Relaxed structures: R-3m HgIn(01-12) on Fm-3m Rb2S(111)

9 cells of HgIn(01-12) on 6 of Rb2S(111), with [2-1-10] along [10-1]; the film is strained by +1.9% and −4.5% in the plane and +1.8% along its normal. The learned potential PET-MAD placed the film on the substrate, for up to three pairs of terminations. DFT then relaxed up to 6 Å on each side of the interface, with the rest of the substrate held and the rest of the film rigid, and the same atoms of each slab alone.

The interface (45 Hg, 45 In, 60 Rb and 30 S atoms), relaxed in r2SCAN+rVV10:
180
Lattice="-10.9133 0 0 2.7283 -14.1768 0 0 0 48" pbc="T T F"
Rb -5.457 -12.595 6.635
Rb 0 -12.595 6.635
Rb -8.185 -7.87 6.635
Rb -2.728 -7.87 6.635
Rb -5.457 -3.144 6.635
Rb 0 -3.144 6.635
S -8.183 -11.013 7.8
S -2.727 -11.013 7.8
S -5.455 -6.288 7.8
S 0.002 -6.288 7.8
S -8.183 -1.562 7.8
S -2.727 -1.562 7.8
Rb -8.183 -14.172 8.958
Rb -2.727 -14.172 8.958
Rb -5.455 -9.447 8.958
Rb 0.002 -9.447 8.958
Rb -8.183 -4.721 8.958
Rb -2.727 -4.721 8.958
Rb -8.185 -11.026 11.181
Rb -2.728 -11.026 11.181
Rb -5.457 -6.301 11.181
Rb 0 -6.301 11.181
Rb -8.185 -1.575 11.181
Rb -2.728 -1.575 11.181
S -5.457 -9.451 12.295
S 0 -9.451 12.295
S -8.185 -4.726 12.295
S -2.728 -4.726 12.295
S -5.457 0 12.295
S 0 0 12.295
Rb -5.457 -12.602 13.409
Rb 0 -12.602 13.409
Rb -8.185 -7.876 13.409
Rb -2.728 -7.876 13.409
Rb -5.457 -3.15 13.409
Rb 0 -3.15 13.409
Rb -5.457 -9.451 15.636
Rb 0 -9.451 15.636
Rb -8.185 -4.726 15.636
Rb -2.728 -4.726 15.636
Rb -5.457 0 15.636
Rb 0 0 15.636
S -5.457 -12.602 16.75
S 0 -12.602 16.75
S -8.185 -7.876 16.75
S -2.728 -7.876 16.75
S -5.457 -3.15 16.75
S 0 -3.15 16.75
Rb -8.185 -11.026 17.864
Rb -2.728 -11.026 17.864
Rb -5.457 -6.301 17.864
Rb 0 -6.301 17.864
Rb -8.185 -1.575 17.864
Rb -2.728 -1.575 17.864
Rb -5.457 -12.602 20.091
Rb 0 -12.602 20.091
Rb -8.185 -7.876 20.091
Rb -2.728 -7.876 20.091
Rb -5.457 -3.15 20.091
Rb 0 -3.15 20.091
S -8.185 -11.026 21.205
S -2.728 -11.026 21.205
S -5.457 -6.301 21.205
S 0 -6.301 21.205
S -8.185 -1.575 21.205
S -2.728 -1.575 21.205
Rb 0.005 -9.47 22.191
Rb -2.741 -4.729 22.183
Rb -5.454 -0.004 22.21
Rb -8.165 -4.723 22.343
Rb -8.173 -14.174 22.354
Rb -5.459 -9.437 22.357
Rb -2.728 -11.028 24.52
Rb 0.019 -6.331 24.473
Rb -2.698 -1.542 24.522
Rb -8.173 -11.085 24.7
Rb -5.452 -6.295 24.696
Rb -8.136 -1.619 24.674
S -0.003 -9.498 25.38
S -2.713 -4.752 25.359
S -5.415 -0.04 25.409
S -5.421 -9.431 25.822
S -8.18 -4.728 25.838
S -10.878 -0.014 25.915
Rb -2.447 -7.756 26.688
Rb -0.224 -3.298 26.675
Rb -5.163 -12.761 26.829
Rb -0.277 -12.47 26.824
Rb -8.44 -8.041 26.779
Rb -5.12 -3.051 26.784
In -5.324 -9.378 28.466
In -8.214 -4.684 28.484
In -0.076 -0.048 28.552
Hg -7.599 -11.146 29.044
Hg -2.984 -11.086 29.151
Hg -6.132 -6.587 29.235
Hg 0.277 -6.309 29.234
Hg -2.699 -1.45 29.192
Hg -7.359 -1.926 29.351
In -2.166 -4.526 29.634
In -2.457 -14.013 29.721
In -0.546 -9.339 29.671
Hg -10.286 -2.682 29.915
Hg -3.273 -7.455 29.959
Hg 0.737 -12.193 30.082
In -5.747 -13.446 30.333
In -8.493 -8.471 30.312
In -5.111 -3.794 30.3
Hg -5.221 -10.926 31.765
Hg -1.633 -10.957 32.197
Hg -1.311 -6.288 32.227
Hg -1.267 -1.61 32.208
Hg -8.72 -6.333 32.391
Hg -4.961 -6.109 32.432
Hg -4.772 -1.585 32.385
Hg -8.677 -10.789 32.471
Hg -8.412 -1.416 32.491
In -7.739 -13.456 32.637
In -0.126 -13.396 32.627
In -3.492 -13.203 32.613
In -6.558 -8.519 32.624
In -7.024 -3.923 32.625
In 0.528 -3.918 32.585
In -3.312 -8.656 32.664
In 0.215 -8.669 32.652
In -2.96 -3.909 32.665
Hg -7.409 -12.216 35.348
Hg -3.772 -12.216 35.348
Hg -0.134 -12.216 35.348
In -5.439 -9.853 35.348
In -1.801 -9.853 35.348
In 1.837 -9.853 35.348
Hg -7.106 -7.49 35.348
Hg -3.468 -7.49 35.348
Hg 0.169 -7.49 35.348
In -8.774 -5.127 35.348
In -5.136 -5.127 35.348
In -1.498 -5.127 35.348
Hg -6.803 -2.764 35.348
Hg -3.165 -2.764 35.348
Hg 0.472 -2.764 35.348
In -8.47 -0.402 35.348
In -4.833 -0.402 35.348
In -1.195 -0.402 35.348
In -7.408 -11.17 38.131
In -3.77 -11.17 38.131
In -0.132 -11.17 38.131
In -7.104 -6.445 38.131
In -3.467 -6.445 38.131
In 0.171 -6.445 38.131
In -10.439 -1.719 38.131
In -6.801 -1.719 38.131
In -3.164 -1.719 38.131
Hg -5.758 -13.566 38.29
Hg -2.121 -13.566 38.29
Hg 1.517 -13.566 38.29
Hg -9.093 -8.841 38.29
Hg -5.455 -8.841 38.29
Hg -1.818 -8.841 38.29
Hg -8.79 -4.115 38.29
Hg -5.152 -4.115 38.29
Hg -1.514 -4.115 38.29
In -5.178 -12.039 40.9
In -1.54 -12.039 40.9
In 2.098 -12.039 40.9
In -8.512 -7.314 40.9
In -4.874 -7.314 40.9
In -1.237 -7.314 40.9
In -8.209 -2.588 40.9
In -4.571 -2.588 40.9
In -0.934 -2.588 40.9
Hg -6.843 -9.68 41.34
Hg -3.205 -9.68 41.34
Hg 0.432 -9.68 41.34
Hg -6.54 -4.954 41.34
Hg -2.902 -4.954 41.34
Hg 0.736 -4.954 41.34
Hg -9.874 -0.229 41.34
Hg -6.237 -0.229 41.34
Hg -2.599 -0.229 41.34

The strained slab of R-3m HgIn(01-12) alone (45 Hg and 45 In atoms), relaxed in r2SCAN+rVV10:
90
Lattice="-10.9133 0 0 2.7283 -14.1768 0 0 0 25.6" pbc="T T F"
Hg -6.902 -9.939 6.929
Hg -3.283 -9.945 6.944
Hg 0.346 -9.94 6.935
Hg -6.619 -5.213 6.946
Hg -2.979 -5.213 6.927
Hg 0.669 -5.222 6.935
Hg -9.96 -0.489 6.939
Hg -6.31 -0.492 6.928
Hg -2.659 -0.487 6.945
In -1.602 -12.297 7.25
In 2.044 -12.275 7.239
In -4.932 -7.559 7.242
In -1.302 -7.561 7.245
In -8.273 -2.834 7.245
In -4.626 -2.835 7.247
In -0.992 -2.848 7.248
In -5.241 -12.299 7.25
In -8.572 -7.576 7.253
Hg -8.359 -10.891 9.945
Hg -1.096 -10.899 9.949
Hg -4.425 -6.17 9.947
Hg -0.791 -6.174 9.947
Hg -7.763 -1.447 9.946
Hg -4.117 -1.441 9.949
In -6.733 -13.279 9.986
In -3.091 -13.277 9.987
In 0.56 -13.265 9.982
Hg -4.736 -10.902 9.951
In -2.788 -8.551 9.986
In 0.85 -8.551 9.987
In -6.416 -8.543 9.983
Hg -8.065 -6.171 9.951
In -9.759 -3.824 9.985
In -6.115 -3.819 9.984
In -2.483 -3.825 9.985
Hg -0.492 -1.45 9.951
Hg -6.628 -12.2 12.802
Hg -2.991 -12.2 12.802
Hg 0.647 -12.2 12.802
In -8.296 -9.837 12.802
In -4.658 -9.837 12.802
In -1.02 -9.837 12.802
Hg -6.325 -7.475 12.802
Hg -2.688 -7.475 12.802
Hg 0.95 -7.475 12.802
In -7.993 -5.112 12.802
In -4.355 -5.112 12.802
In -0.717 -5.112 12.802
Hg -9.66 -2.749 12.802
Hg -6.022 -2.749 12.802
Hg -2.384 -2.749 12.802
In -7.689 -0.386 12.802
In -4.052 -0.386 12.802
In -0.414 -0.386 12.802
In -6.627 -11.155 15.585
In -2.989 -11.155 15.585
In 0.649 -11.155 15.585
In -6.324 -6.429 15.585
In -2.686 -6.429 15.585
In 0.952 -6.429 15.585
In -9.658 -1.704 15.585
In -6.02 -1.704 15.585
In -2.383 -1.704 15.585
Hg -4.978 -13.551 15.744
Hg -1.34 -13.551 15.744
Hg 2.298 -13.551 15.744
Hg -8.312 -8.825 15.744
Hg -4.674 -8.825 15.744
Hg -1.037 -8.825 15.744
Hg -8.009 -4.1 15.744
Hg -4.371 -4.1 15.744
Hg -0.733 -4.1 15.744
In -8.035 -12.024 18.353
In -4.397 -12.024 18.353
In -0.759 -12.024 18.353
In -7.731 -7.298 18.353
In -4.094 -7.298 18.353
In -0.456 -7.298 18.353
In -7.428 -2.573 18.353
In -3.791 -2.573 18.353
In -0.153 -2.573 18.353
Hg -6.062 -9.664 18.794
Hg -2.424 -9.664 18.794
Hg 1.213 -9.664 18.794
Hg -9.397 -4.939 18.794
Hg -5.759 -4.939 18.794
Hg -2.121 -4.939 18.794
Hg -9.094 -0.213 18.794
Hg -5.456 -0.213 18.794
Hg -1.818 -0.213 18.794
